Relaxed structures from a DFT study of a Si dangling bond (backed by two N and one O) near the interface of Si2N2O on Si(001)

They can include metastable forms and reference structures, such as a clean host or a free molecule. Learned potentials proposed many of the starting structures, and made any amorphous part.

A reaction's end (ClH8N50O25Si161, net moment 1 μB), relaxed in r2SCAN:
245
Lattice="11.5491 0 0 0 11.5491 0 -0.0578 0.2343 28.0609" pbc="T T T"
N 11.319 0.242 0.166
O 7.363 7.645 0.226
N 3.497 3.34 0.356
Si 9.491 3.923 0.735
Si 6.532 11.515 0.67
Si 1.376 0.343 0.892
Si 5.097 3.723 0.906
Si 5.855 7.703 0.921
Si 1.359 7.779 0.925
Si 9.693 0.114 0.982
Si 10.48 7.842 1.023
Si 2.072 4.031 1.139
Si 1.889 9.824 2.047
Si 5.814 1.839 2.1
Si 9.618 5.89 2.08
Si 5.933 9.704 2.135
Si 5.582 5.734 2.178
Si 9.524 2.073 2.256
Si 9.747 9.703 2.272
Si 1.667 2.095 2.41
Si 1.919 5.986 2.369
Si 7.638 5.827 3.442
Si 3.877 9.788 3.4
Si 3.805 1.93 3.479
Si 7.62 2.001 3.591
Si 11.468 5.786 3.598
Si 7.774 9.64 3.582
Si 0.087 9.767 3.627
Si 11.358 2.05 3.744
Si 3.826 5.937 3.689
Si 7.693 0.049 4.919
Si 3.818 0.07 4.896
Si 3.83 3.89 4.866
Si 7.667 3.949 4.893
Si 7.675 7.715 4.91
Si 11.529 7.776 4.916
Si 3.861 7.906 4.913
Si 11.51 0.089 5.022
Si 11.471 3.956 5.046
Si 5.74 3.94 6.245
Si 1.92 0.085 6.305
Si 5.751 0.07 6.26
Si 9.574 0.055 6.338
Si 1.924 3.899 6.265
Si 9.537 3.94 6.333
Si 1.92 7.79 6.27
Si 5.763 7.807 6.298
Si 9.598 7.754 6.294
Si 5.758 2.015 7.61
Si 1.936 5.829 7.605
Si 5.732 5.843 7.631
Si 1.918 2.007 7.655
Si 9.577 2.002 7.666
Si 9.583 5.842 7.684
Si 1.897 9.703 7.652
Si 5.759 9.728 7.661
Si 9.573 9.679 7.681
Si 3.845 2.022 8.992
Si 7.654 2.005 9.012
Si 11.525 2.002 8.994
Si 0.008 5.796 8.974
Si 3.82 5.812 9.006
Si 7.647 5.829 9.021
Si 3.828 9.713 9.016
Si 11.528 9.69 9.015
Si 7.655 9.719 9.05
Si 0.005 7.716 10.311
Si 3.825 7.747 10.321
Si 7.643 7.758 10.35
Si -0.019 0.092 10.357
Si 3.835 0.123 10.362
Si 7.659 0.115 10.403
Si -0.007 3.896 10.393
Si 3.817 3.901 10.413
Si 7.661 3.898 10.409
Si 9.614 7.716 11.622
Si 1.911 0.156 11.716
Si 1.919 7.745 11.68
Si 5.719 7.711 11.696
Si 9.614 11.646 11.722
Si 5.727 0.118 11.767
Si 1.893 3.888 11.808
Si 5.734 3.871 11.787
Si 9.612 3.883 11.757
Si 9.626 9.64 12.933
Si 1.905 9.727 12.935
Si 9.578 5.849 13.047
Si 5.694 9.66 12.971
Si 5.748 5.803 13.107
Si 1.924 5.86 13.103
Si 9.658 1.97 13.173
Si 1.892 1.986 13.257
Si 5.723 1.999 13.251
Si 7.667 9.517 14.184
Si 3.771 9.683 14.318
Si 0.004 9.794 14.262
Si 11.497 5.974 14.377
Si 7.737 1.922 14.524
Si 3.852 5.785 14.498
Si 7.682 5.757 14.455
Si -0.03 2.021 14.685
Si 3.793 1.975 14.705
Si 7.659 11.339 15.57
Si 7.597 7.725 15.716
Si 3.767 7.79 15.697
Si -0.023 7.972 15.663
Si 0.01 4.175 15.837
Si 7.832 3.876 15.896
Si 3.802 11.421 15.892
Si 11.45 11.459 15.916
Si 3.818 3.994 16.084
Si 9.551 8.176 16.904
Si 5.848 10.662 16.872
Si 5.642 8.147 17.032
Si 1.855 7.844 17.076
Si 9.376 11.059 17.123
Si 5.913 3.667 17.222
Si 1.835 11.075 17.237
Si 9.75 4.394 17.314
Si 1.807 4.628 17.317
O 9.323 0.955 17.944
N 1.694 6.284 18.028
N 1.909 9.422 17.974
N 9.098 9.551 18.039
N 6.117 2.17 18.22
H 10.107 3.311 18.253
O 5.293 7.217 18.381
O 1.497 3.487 18.476
Si 9.763 6.548 18.474
N 1.945 0.634 18.574
N 6.33 4.673 18.643
Si 6.167 0.473 18.689
N 8.252 7.124 19.105
Si 8.891 1.368 19.43
Si 1.76 2.179 19.385
Si 5.481 5.961 19.415
Si 6.676 3.219 19.48
Si 8.291 8.826 19.474
N 11.022 7.016 19.646
N 4.869 11.198 19.577
Si 3.328 0.32 19.684
Si 1.12 6.528 19.684
Si 1.661 9.435 19.679
N 7.523 0.423 19.833
N 3.401 2.026 19.919
N 8.295 2.933 19.888
H 7.92 6.647 19.938
O 6.807 9.362 19.93
N 4.111 5.079 19.989
O 0.085 9.629 20.032
N 2.109 7.888 20.337
O 10.167 1.061 20.393
N 2.522 10.619 20.593
Si 4.139 3.368 20.655
Si 10.847 8.375 20.719
Si 5.514 10.027 20.741
O 5.73 3.015 20.797
N 1.347 5.283 20.787
O 6.131 6.585 20.814
N 0.871 2.41 20.913
N 9.232 8.784 20.931
Si 3.014 5.424 21.249
Si 10.927 1.932 21.537
N 4.697 8.661 21.465
Si 7.506 0.336 21.556
Si 8.579 3.17 21.565
O 10.173 3.385 21.671
Si 1.332 3.856 21.774
Si 3.068 8.12 21.805
N 3.051 3.824 21.864
N 6.033 11.171 21.964
Cl 7.855 4.936 22.059
Si 5.87 7.528 22.133
O -0.035 8.149 22.189
Si 2.428 10.762 22.269
N 8.721 10.986 22.316
N 8.071 1.78 22.442
N 3.109 6.559 22.501
Si 8.694 9.306 22.466
H 5.345 4.544 22.568
N 7.162 8.529 22.721
O 3.62 11.705 22.725
O 1.089 11.425 22.831
N 2.556 9.239 22.984
Si 5.14 0.329 23.213
N 10.768 1.381 23.194
Si 9.146 0.711 23.394
N 5.163 2.039 23.386
H 6.026 2.564 23.364
N 0.773 4.251 23.428
N 5.395 6.544 23.589
H 6.847 8.798 23.655
Si 11.097 8.09 23.758
Si 0.825 1.074 23.895
N 9.742 9.155 23.902
N 2.192 2.135 23.96
Si 3.785 5.999 24.018
N 10.515 6.533 24.019
O 7.952 6.445 24.174
Si 3.865 2.622 24.294
N 3.482 4.332 24.44
Si 11.282 5.101 24.418
Si 2.192 9.364 24.646
Si 1.87 3.694 24.673
Si 6.511 6.095 24.768
N 5.414 11.362 24.81
N 0.875 8.23 24.861
H 1.796 10.709 24.937
N 8.51 11.577 24.89
Si 9.235 6.04 25.01
N 9.826 4.402 25.057
H 5.227 10.418 25.121
O 6.598 4.536 25.224
Si 9.195 10.044 25.273
N 3.199 6.796 25.436
O 0.566 0.711 25.456
O 3.45 9.307 25.744
N 0.675 5.52 25.863
Si 1.5 6.987 25.887
N 4.119 2.085 25.962
O 6.38 7.093 26.048
Si 5.415 0.99 26.057
N 6.859 1.979 26.119
O 8.074 9.174 26.088
N 9.789 1.751 26.305
N 1.621 3.235 26.338
O 10.394 10.504 26.282
Si 8.248 0.997 26.354
Si 10.969 0.487 26.542
Si 9.746 3.442 26.465
O 8.956 6.703 26.477
Si 6.876 3.646 26.587
Si 7.712 7.74 26.738
Si 3.535 7.968 26.679
Si 2.937 2.436 27.143
Si 0.79 4.419 27.259
N 8.356 3.876 27.392
N 1.967 7.683 27.404
O 5.758 4.243 27.55
O 5.447 11.68 27.451
N 10.781 3.988 27.707
H 10.041 8.296 27.678
O 2.406 1.016 27.791
O 4.661 8.094 27.802
N 8.134 0.306 27.995

A reaction's end (ClH7N50O25Si161), relaxed in r2SCAN:
244
Lattice="11.5491 0 0 0 11.5491 0 -0.0578 0.2343 28.0609" pbc="T T T"
N 11.32 0.24 0.167
O 7.355 7.628 0.216
N 3.498 3.338 0.359
Si 9.494 3.92 0.737
Si 6.532 11.511 0.669
Si 1.377 0.341 0.893
Si 5.099 3.72 0.909
Si 5.853 7.697 0.921
Si 1.36 7.777 0.923
Si 9.694 0.111 0.983
Si 10.48 7.838 1.02
Si 2.074 4.029 1.141
Si 1.89 9.821 2.047
Si 5.815 1.835 2.1
Si 9.618 5.888 2.081
Si 5.935 9.7 2.134
Si 5.58 5.731 2.181
Si 9.525 2.07 2.258
Si 9.748 9.699 2.27
Si 1.668 2.093 2.411
Si 1.919 5.985 2.37
Si 7.638 5.825 3.443
Si 3.878 9.785 3.399
Si 3.805 1.928 3.481
Si 7.621 1.999 3.592
Si 11.469 5.785 3.599
Si 7.775 9.638 3.582
Si 0.087 9.765 3.626
Si 11.359 2.048 3.745
Si 3.825 5.935 3.691
Si 7.693 0.047 4.919
Si 3.818 0.067 4.897
Si 3.829 3.888 4.867
Si 7.666 3.948 4.893
Si 7.675 7.714 4.912
Si 11.529 7.775 4.917
Si 3.861 7.905 4.915
Si 11.51 0.087 5.022
Si 11.471 3.955 5.047
Si 5.739 3.94 6.247
Si 1.92 0.084 6.306
Si 5.751 0.069 6.26
Si 9.573 0.054 6.339
Si 1.923 3.899 6.267
Si 9.536 3.94 6.334
Si 1.919 7.79 6.271
Si 5.763 7.807 6.299
Si 9.598 7.754 6.295
Si 5.757 2.015 7.611
Si 1.935 5.829 7.607
Si 5.731 5.843 7.633
Si 1.917 2.006 7.656
Si 9.576 2.002 7.667
Si 9.582 5.843 7.685
Si 1.896 9.703 7.655
Si 5.758 9.727 7.662
Si 9.572 9.679 7.683
Si 3.843 2.023 8.993
Si 7.652 2.006 9.014
Si 11.523 2.003 8.995
Si 0.007 5.798 8.976
Si 3.819 5.813 9.008
Si 7.645 5.83 9.023
Si 3.826 9.713 9.018
Si 11.526 9.69 9.017
Si 7.654 9.72 9.052
Si 0.002 7.717 10.313
Si 3.823 7.748 10.323
Si -0.022 0.093 10.358
Si 3.833 0.124 10.363
Si 7.657 0.116 10.405
Si -0.009 3.897 10.395
Si 3.814 3.901 10.415
Si 7.658 3.9 10.411
Si 7.64 7.759 10.352
Si 9.611 7.718 11.625
Si 9.612 0.099 11.723
Si 1.908 0.159 11.717
Si 1.916 7.747 11.683
Si 5.717 7.713 11.7
Si 5.724 0.12 11.769
Si 1.89 3.89 11.81
Si 5.731 3.872 11.789
Si 9.61 3.885 11.759
Si 9.623 9.643 12.935
Si 1.901 9.73 12.937
Si 9.574 5.851 13.05
Si 5.691 9.663 12.973
Si 5.745 5.804 13.11
Si 1.92 5.861 13.106
Si 9.655 1.972 13.174
Si 1.888 1.988 13.258
Si 5.72 2.001 13.253
Si 7.665 9.521 14.187
Si 3.766 9.688 14.32
Si 0 9.798 14.265
Si 11.492 5.977 14.379
Si 7.734 1.924 14.526
Si 3.848 5.788 14.502
Si 7.678 5.758 14.459
Si 3.789 1.978 14.706
Si 11.515 2.023 14.687
Si 7.656 11.343 15.575
Si 7.595 7.729 15.717
Si 3.762 7.795 15.698
Si -0.027 7.975 15.664
Si 0.005 4.177 15.839
Si 7.827 3.876 15.899
Si 3.796 11.426 15.895
Si 11.443 11.462 15.919
Si 3.813 3.996 16.087
Si 9.548 8.181 16.906
Si 5.843 10.67 16.875
Si 5.639 8.156 17.029
Si 1.85 7.849 17.078
Si 9.371 11.063 17.131
Si 5.908 3.665 17.227
Si 1.828 11.081 17.241
Si 9.745 4.395 17.316
Si 1.801 4.632 17.319
O 9.318 0.961 17.951
N 1.69 6.288 18.029
N 1.901 9.427 17.977
N 9.094 9.553 18.044
N 6.106 2.174 18.237
H 10.099 3.313 18.258
O 5.29 7.226 18.376
O 1.487 3.492 18.479
Si 9.76 6.549 18.472
N 1.936 0.64 18.579
N 6.322 4.678 18.643
Si 6.162 0.476 18.698
N 8.248 7.122 19.103
Si 8.884 1.379 19.436
Si 1.748 2.185 19.389
Si 5.477 5.969 19.408
Si 6.663 3.23 19.493
Si 8.286 8.823 19.477
N 11.018 7.017 19.646
N 4.863 11.203 19.585
Si 3.32 0.326 19.688
Si 1.116 6.531 19.685
Si 1.653 9.439 19.682
N 7.522 0.423 19.837
N 3.389 2.034 19.922
N 8.28 2.939 19.901
H 7.916 6.644 19.936
O 6.802 9.364 19.928
N 4.104 5.096 19.985
O 0.075 9.63 20.036
N 2.103 7.893 20.339
O 10.163 1.084 20.398
Si 4.126 3.381 20.646
N 2.514 10.623 20.595
Si 10.841 8.373 20.722
Si 5.51 10.024 20.745
O 5.713 3.048 20.813
N 1.345 5.287 20.789
O 6.139 6.588 20.802
N 0.864 2.427 20.923
N 9.224 8.771 20.936
Si 3.009 5.442 21.246
Si 10.916 1.956 21.547
N 4.694 8.655 21.466
Si 7.51 0.322 21.559
Si 8.556 3.16 21.582
O 10.146 3.404 21.691
Si 1.343 3.865 21.783
Si 3.062 8.127 21.808
N 3.066 3.845 21.872
N 6.034 11.165 21.968
Cl 7.728 4.861 22.118
Si 5.865 7.514 22.129
O -0.038 8.15 22.191
Si 2.427 10.77 22.271
N 8.726 10.972 22.318
N 8.068 1.76 22.447
N 3.095 6.569 22.506
Si 8.688 9.292 22.472
N 7.15 8.526 22.723
O 3.621 11.716 22.716
O 1.088 11.43 22.837
N 2.556 9.248 22.987
Si 5.141 0.34 23.208
N 10.765 1.387 23.198
Si 9.147 0.701 23.396
N 5.164 2.051 23.381
H 6.024 2.581 23.351
N 0.778 4.254 23.432
N 5.396 6.486 23.555
H 6.817 8.821 23.642
Si 11.097 8.086 23.76
Si 0.823 1.08 23.897
N 9.738 9.146 23.908
N 2.192 2.139 23.96
Si 3.784 5.996 24.014
N 10.516 6.53 24.019
O 7.953 6.44 24.163
Si 3.866 2.623 24.295
N 3.486 4.332 24.44
Si 11.283 5.099 24.421
Si 2.19 9.367 24.649
Si 1.874 3.697 24.678
Si 6.51 6.083 24.75
N 5.41 11.369 24.805
N 0.876 8.228 24.861
H 1.79 10.709 24.946
N 8.51 11.572 24.893
Si 9.232 6.035 25.005
N 9.828 4.399 25.059
H 5.215 10.425 25.112
O 6.605 4.532 25.229
Si 9.195 10.038 25.277
N 3.204 6.797 25.433
O 0.566 0.716 25.458
O 3.451 9.309 25.744
N 0.679 5.519 25.864
Si 1.504 6.985 25.885
N 4.119 2.085 25.963
O 6.37 7.1 26.018
Si 5.416 0.99 26.057
N 6.86 1.976 26.122
O 8.072 9.174 26.093
N 9.788 1.748 26.307
N 1.624 3.235 26.341
O 10.397 10.501 26.282
Si 8.249 0.994 26.355
Si 10.969 0.485 26.543
Si 9.747 3.439 26.467
O 8.944 6.697 26.471
Si 6.878 3.643 26.592
Si 7.7 7.734 26.725
Si 3.537 7.967 26.677
Si 2.938 2.435 27.145
Si 0.792 4.418 27.262
N 8.358 3.872 27.396
N 1.969 7.681 27.402
O 5.447 11.676 27.449
O 5.76 4.242 27.553
N 10.783 3.985 27.708
H 10.04 8.284 27.674
O 2.408 1.014 27.792
O 4.662 8.092 27.801
N 8.134 0.303 27.996

A reaction's end (ClH8N50O25Si161, net moment 1 μB), relaxed in HSE06:
245
Lattice="11.5491 0 0 0 11.5491 0 -0.0578 0.2343 28.0609" pbc="T T T"
O 7.32 7.519 0.138
N 11.325 0.197 0.171
N 3.509 3.314 0.367
Si 9.51 3.893 0.744
Si 6.537 11.489 0.683
Si 1.378 0.318 0.897
Si 5.848 7.642 0.887
Si 1.362 7.755 0.906
Si 9.702 0.086 0.988
Si 5.098 3.683 0.952
Si 10.476 7.803 1.017
Si 2.085 4.005 1.146
Si 1.889 9.797 2.045
Si 5.816 1.801 2.133
Si 9.622 5.862 2.092
Si 5.942 9.655 2.113
Si 5.572 5.709 2.199
Si 9.532 2.046 2.264
Si 9.752 9.672 2.268
Si 1.671 2.073 2.416
Si 1.92 5.97 2.364
Si 7.638 5.814 3.45
Si 3.884 9.762 3.39
Si 3.803 1.91 3.494
Si 7.63 1.986 3.605
Si 11.473 5.774 3.602
Si 7.776 9.617 3.576
Si 0.09 9.746 3.625
Si 3.816 5.929 3.701
Si 11.363 2.038 3.752
Si 3.82 0.046 4.898
Si 3.828 3.879 4.872
Si 7.67 3.94 4.901
Si 7.678 7.703 4.916
Si 11.531 7.764 4.92
Si 3.859 7.9 4.921
Si 7.696 11.578 4.919
Si 11.512 0.074 5.02
Si 11.475 3.948 5.053
Si 5.74 3.941 6.248
Si 1.921 0.076 6.306
Si 5.754 0.063 6.26
Si 1.925 3.898 6.273
Si 9.54 3.941 6.339
Si 1.919 7.79 6.276
Si 5.764 7.805 6.301
Si 9.601 7.752 6.298
Si 9.576 11.597 6.339
Si 5.759 2.015 7.608
Si 1.936 5.832 7.611
Si 5.732 5.845 7.636
Si 1.918 2.004 7.654
Si 9.578 2.001 7.665
Si 9.584 5.846 7.691
Si 1.894 9.703 7.66
Si 5.759 9.727 7.666
Si 9.575 9.678 7.687
Si 3.845 2.035 8.989
Si 7.654 2.015 9.012
Si 11.526 2.01 8.995
Si 0.009 5.808 8.981
Si 3.82 5.827 9.011
Si 7.646 5.841 9.027
Si 3.826 9.723 9.019
Si 11.526 9.697 9.023
Si 7.655 9.727 9.055
Si 0.004 7.728 10.322
Si 3.822 7.764 10.328
Si -0.02 0.104 10.36
Si 3.835 0.14 10.356
Si 7.658 0.127 10.404
Si -0.007 3.908 10.396
Si 3.814 3.916 10.411
Si 7.659 3.911 10.411
Si 7.642 7.771 10.358
Si 9.613 7.737 11.633
Si 9.612 0.119 11.722
Si 1.914 0.181 11.712
Si 5.716 7.739 11.704
Si 1.917 7.768 11.692
Si 5.722 0.145 11.763
Si 1.894 3.911 11.81
Si 5.729 3.897 11.786
Si 9.611 3.905 11.759
Si 9.628 9.668 12.938
Si 1.912 9.759 12.937
Si 5.69 9.695 12.974
Si 5.742 5.831 13.109
Si 1.922 5.881 13.114
Si 9.573 5.87 13.055
Si 5.714 2.026 13.245
Si 9.655 1.995 13.171
Si 1.891 2.011 13.254
Si 7.663 9.571 14.184
Si 3.772 9.707 14.33
Si 0.009 9.848 14.261
Si 11.492 6.005 14.386
Si 7.726 1.968 14.513
Si 3.851 5.807 14.51
Si 7.671 5.801 14.459
Si 3.788 1.992 14.704
Si -0.031 2.058 14.679
Si -0.013 8.023 15.645
Si 7.654 11.398 15.572
Si 3.772 7.815 15.711
Si 7.592 7.784 15.707
Si -0.003 4.201 15.847
Si 7.807 3.916 15.893
Si 3.797 11.444 15.904
Si 11.447 11.515 15.924
Si 3.813 4.004 16.086
Si 9.553 8.299 16.852
Si 5.852 10.7 16.885
Si 5.651 8.179 17.047
Si 1.849 7.865 17.076
Si 9.371 11.181 17.133
Si 5.904 3.666 17.243
Si 9.717 4.472 17.294
Si 1.801 4.635 17.323
Si 1.828 11.099 17.255
O 9.282 1.05 17.994
N 1.691 6.296 18.013
N 1.901 9.442 17.978
N 9.114 9.658 18.005
N 6.101 2.2 18.279
H 10.01 3.44 18.308
Si 9.758 6.658 18.386
O 5.301 7.243 18.394
O 1.495 3.488 18.48
N 1.938 0.645 18.605
N 6.309 4.689 18.637
Si 6.167 0.5 18.722
N 8.23 7.259 18.959
Si 1.731 2.192 19.415
Si 5.46 5.963 19.402
Si 8.302 8.922 19.421
Si 8.854 1.449 19.497
Si 6.654 3.266 19.533
N 11.033 7.115 19.553
N 4.867 11.218 19.588
Si 3.325 0.338 19.698
Si 1.1 6.56 19.655
H 7.822 6.751 19.734
Si 1.674 9.451 19.684
N 7.503 0.463 19.872
O 6.808 9.4 19.916
N 3.375 2.042 19.953
N 8.25 2.998 20
N 4.066 5.117 19.966
O 0.116 9.681 20.075
N 2.11 7.895 20.327
O 10.127 1.088 20.433
Si 4.101 3.412 20.648
N 2.56 10.613 20.604
Si 10.844 8.418 20.691
Si 5.509 10.021 20.736
N 1.295 5.313 20.772
O 6.202 6.477 20.803
N 0.806 2.449 20.927
O 5.693 3.139 20.853
N 9.236 8.863 20.876
Si 2.961 5.461 21.217
Cl 9.099 5.826 21.414
N 4.726 8.603 21.431
Si 7.493 0.322 21.59
Si 10.865 1.951 21.591
Si 8.451 3.254 21.732
O 10.084 3.356 21.816
Si 1.299 3.885 21.77
Si 3.079 8.119 21.788
N 3.019 3.87 21.852
N 6.022 11.127 21.985
Si 5.885 7.447 22.087
O 11.464 8.113 22.17
Si 2.44 10.758 22.276
N 8.693 10.955 22.35
Si 8.688 9.279 22.444
N 8.04 1.728 22.503
H 8.423 6.035 22.526
N 3.079 6.566 22.49
N 7.199 8.407 22.719
O 1.099 11.417 22.828
O 3.621 11.689 22.769
N 2.57 9.229 22.969
Si 5.146 0.309 23.232
N 10.759 1.332 23.226
Si 9.129 0.679 23.421
N 5.164 2.02 23.39
H 6.027 2.542 23.364
N 0.786 4.256 23.437
N 5.39 6.385 23.48
Si 11.082 8.052 23.745
H 6.885 8.659 23.655
Si 0.82 1.048 23.902
N 9.726 9.114 23.894
N 2.189 2.115 23.962
Si 3.769 5.96 23.976
O 7.954 6.059 23.985
N 10.51 6.499 24.057
Si 3.864 2.589 24.3
N 3.487 4.302 24.424
Si 11.309 5.08 24.45
Si 2.187 9.33 24.626
Si 1.882 3.669 24.665
Si 6.491 5.966 24.668
N 0.875 8.189 24.829
N 5.427 11.348 24.829
H 1.759 10.663 24.928
N 8.517 11.543 24.921
Si 9.221 5.918 24.964
N 9.876 4.33 25.069
H 5.216 10.409 25.135
O 6.535 4.474 25.281
Si 9.207 10.014 25.271
N 3.203 6.777 25.398
O 0.581 0.683 25.468
O 3.446 9.284 25.722
O 6.416 7.121 25.813
N 0.687 5.502 25.885
Si 1.508 6.965 25.868
N 4.126 2.066 25.969
Si 5.423 0.972 26.072
O 8.096 9.155 26.103
N 6.872 1.945 26.153
N 9.799 1.703 26.332
N 1.638 3.223 26.336
O 10.418 10.459 26.27
Si 8.257 0.957 26.38
O 8.874 6.64 26.363
Si 10.981 0.441 26.546
Si 9.774 3.389 26.484
Si 6.886 3.601 26.632
Si 3.536 7.939 26.644
Si 7.678 7.706 26.653
Si 2.943 2.419 27.149
Si 0.807 4.394 27.266
N 8.385 3.845 27.395
N 1.975 7.664 27.383
O 5.447 11.668 27.47
O 5.809 4.208 27.629
N 10.803 3.951 27.723
O 4.684 8.02 27.743
H 10.009 8.193 27.671
O 2.404 1.005 27.8
N 8.139 0.275 28.017

A reaction's end (ClH8N50O25Si161, net moment 1 μB), relaxed in HSE06:
245
Lattice="11.5491 0 0 0 11.5491 0 -0.0578 0.2343 28.0609" pbc="T T T"
N 11.324 0.241 0.161
O 7.355 7.647 0.214
N 3.506 3.333 0.365
Si 9.507 3.924 0.742
Si 6.544 11.529 0.67
Si 1.378 0.341 0.89
Si 5.101 3.717 0.923
Si 5.852 7.703 0.913
Si 1.359 7.772 0.924
Si 9.701 0.118 0.976
Si 10.481 7.839 1.04
Si 2.083 4.025 1.141
Si 1.887 9.82 2.047
Si 5.823 1.837 2.116
Si 9.623 5.887 2.093
Si 5.937 9.708 2.128
Si 5.584 5.737 2.183
Si 9.534 2.072 2.259
Si 9.751 9.709 2.275
Si 1.674 2.091 2.411
Si 1.923 5.983 2.37
Si 7.64 5.827 3.448
Si 3.88 9.789 3.396
Si 3.81 1.927 3.483
Si 7.632 2.003 3.599
Si 11.475 5.785 3.603
Si 7.775 9.642 3.58
Si 0.09 9.767 3.628
Si 11.366 2.05 3.748
Si 3.828 5.939 3.693
Si 7.697 0.048 4.92
Si 3.821 0.067 4.898
Si 3.834 3.889 4.866
Si 7.673 3.951 4.898
Si 7.678 7.717 4.911
Si 11.532 7.776 4.917
Si 3.863 7.91 4.913
Si 11.516 0.089 5.024
Si 11.477 3.955 5.051
Si 5.743 3.94 6.247
Si 1.925 0.085 6.307
Si 5.755 0.07 6.26
Si 9.578 0.055 6.339
Si 1.93 3.899 6.268
Si 9.542 3.942 6.337
Si 1.923 7.792 6.27
Si 5.766 7.808 6.298
Si 9.602 7.755 6.294
Si 5.761 2.015 7.61
Si 1.94 5.83 7.605
Si 5.735 5.844 7.631
Si 1.922 2.007 7.656
Si 9.58 2.002 7.666
Si 9.586 5.845 7.686
Si 1.9 9.703 7.654
Si 5.762 9.728 7.661
Si 9.577 9.679 7.682
Si 3.848 2.023 8.993
Si 7.657 2.006 9.012
Si 11.528 2.002 8.994
Si 0.012 5.797 8.973
Si 3.823 5.813 9.006
Si 7.649 5.83 9.021
Si -0.019 9.69 9.015
Si 3.83 9.714 9.016
Si 7.658 9.72 9.05
Si 0.008 7.717 10.31
Si 3.827 7.749 10.319
Si 7.645 7.759 10.349
Si -0.017 0.092 10.356
Si 3.837 0.123 10.361
Si 7.661 0.115 10.403
Si -0.005 3.897 10.393
Si 3.818 3.901 10.412
Si 7.662 3.899 10.409
Si 9.617 7.717 11.621
Si 9.616 0.097 11.72
Si 1.912 0.157 11.715
Si 1.921 7.745 11.679
Si 5.721 7.714 11.694
Si 5.728 0.12 11.766
Si 1.894 3.888 11.808
Si 5.734 3.872 11.785
Si 9.614 3.884 11.756
Si 9.63 9.64 12.931
Si 1.908 9.727 12.933
Si 9.58 5.851 13.045
Si 5.695 9.662 12.97
Si 5.748 5.807 13.102
Si 1.925 5.86 13.102
Si 5.723 2 13.249
Si 9.66 1.971 13.171
Si 1.892 1.985 13.255
Si 7.669 9.521 14.18
Si 3.772 9.682 14.318
Si 0.006 9.795 14.261
Si 7.68 5.763 14.448
Si 11.498 5.976 14.376
Si 7.737 1.926 14.52
Si 3.853 5.786 14.494
Si -0.03 2.019 14.684
Si 3.793 1.972 14.701
Si 7.659 11.341 15.568
Si 7.597 7.731 15.709
Si 3.764 7.79 15.697
Si -0.024 7.975 15.662
Si 0.008 4.176 15.835
Si 7.826 3.884 15.887
Si 3.8 11.417 15.891
Si 11.45 11.457 15.917
Si 3.817 3.992 16.075
Si 9.547 8.185 16.902
Si 5.848 10.658 16.87
Si 5.644 8.144 17.026
Si 1.852 7.842 17.079
Si 9.375 11.06 17.12
Si 5.911 3.66 17.22
Si 1.837 11.07 17.243
Si 9.741 4.407 17.3
Si 1.807 4.627 17.314
O 9.323 0.948 17.951
N 1.694 6.282 18.026
N 1.909 9.419 17.976
N 9.099 9.555 18.032
N 6.117 2.165 18.216
H 10.076 3.322 18.241
O 5.305 7.204 18.367
O 1.505 3.476 18.465
Si 9.766 6.557 18.466
N 1.953 0.628 18.58
N 6.325 4.662 18.64
Si 6.167 0.471 18.69
N 8.259 7.133 19.1
Si 8.887 1.367 19.432
Si 1.763 2.178 19.386
Si 5.484 5.955 19.409
Si 6.672 3.21 19.477
Si 8.297 8.833 19.468
N 11.026 7.016 19.638
N 4.872 11.198 19.577
Si 3.33 0.317 19.687
Si 1.124 6.528 19.681
Si 1.667 9.431 19.682
N 7.518 0.426 19.835
N 3.398 2.022 19.925
N 8.292 2.931 19.884
H 7.917 6.657 19.928
O 6.814 9.372 19.925
N 4.115 5.075 19.987
O 0.094 9.624 20.04
N 2.114 7.884 20.335
O 10.161 1.069 20.395
N 2.535 10.611 20.598
Si 4.138 3.368 20.651
Si 10.851 8.37 20.715
Si 5.523 10.031 20.742
O 5.725 3.008 20.791
N 1.354 5.283 20.784
O 6.134 6.583 20.805
N 0.866 2.418 20.907
N 9.238 8.79 20.924
Si 3.017 5.426 21.244
Si 10.923 1.94 21.535
N 4.704 8.663 21.461
Si 7.508 0.334 21.556
Si 8.575 3.16 21.56
O 10.164 3.389 21.671
Si 1.335 3.857 21.774
Si 3.076 8.123 21.797
N 3.053 3.827 21.861
N 6.035 11.174 21.968
Cl 7.82 4.906 22.067
Si 5.871 7.524 22.124
O -0.046 8.134 22.188
Si 2.436 10.759 22.275
N 8.72 10.983 22.318
N 8.076 1.772 22.438
N 3.125 6.563 22.491
Si 8.696 9.302 22.46
H 5.311 4.524 22.555
N 7.165 8.525 22.711
O 3.626 11.693 22.745
O 1.104 11.438 22.827
N 2.554 9.233 22.981
Si 5.145 0.331 23.221
N 10.773 1.38 23.186
Si 9.153 0.709 23.387
N 5.162 2.04 23.392
H 6.022 2.566 23.363
N 0.772 4.252 23.424
N 5.402 6.541 23.582
H 6.84 8.807 23.634
Si 11.094 8.086 23.756
Si 0.83 1.083 23.89
N 9.743 9.156 23.898
N 2.189 2.15 23.961
Si 3.792 6.002 24.009
N 10.519 6.533 24.034
O 7.959 6.432 24.165
Si 3.859 2.625 24.295
N 3.482 4.339 24.436
Si 11.284 5.098 24.418
Si 2.186 9.354 24.643
Si 1.871 3.711 24.679
Si 6.518 6.106 24.765
N 5.428 11.372 24.818
N 0.873 8.219 24.857
H 1.769 10.695 24.924
N 8.525 11.589 24.89
Si 9.235 6.038 25.014
N 9.834 4.407 25.068
H 5.216 10.436 25.135
O 6.602 4.559 25.254
Si 9.203 10.053 25.268
O 0.567 0.712 25.447
N 3.203 6.807 25.423
O 3.436 9.313 25.749
N 0.706 5.498 25.846
Si 1.507 6.979 25.876
N 4.123 2.092 25.961
O 6.387 7.125 26.024
Si 5.429 1.009 26.055
N 6.873 1.993 26.119
O 8.091 9.185 26.09
N 9.8 1.758 26.309
N 1.633 3.23 26.342
O 10.401 10.51 26.277
Si 8.26 1.007 26.355
Si 10.974 0.49 26.537
Si 9.757 3.446 26.473
O 8.949 6.709 26.473
Si 6.89 3.655 26.601
Si 7.714 7.754 26.729
Si 3.528 7.97 26.676
Si 2.944 2.435 27.147
Si 0.805 4.412 27.258
N 8.372 3.879 27.403
N 1.962 7.671 27.399
O 5.46 11.708 27.454
O 5.78 4.232 27.579
N 10.793 3.997 27.711
H 10.037 8.278 27.695
O 2.411 1.017 27.796
O 4.654 8.082 27.798
N 8.143 0.319 27.995
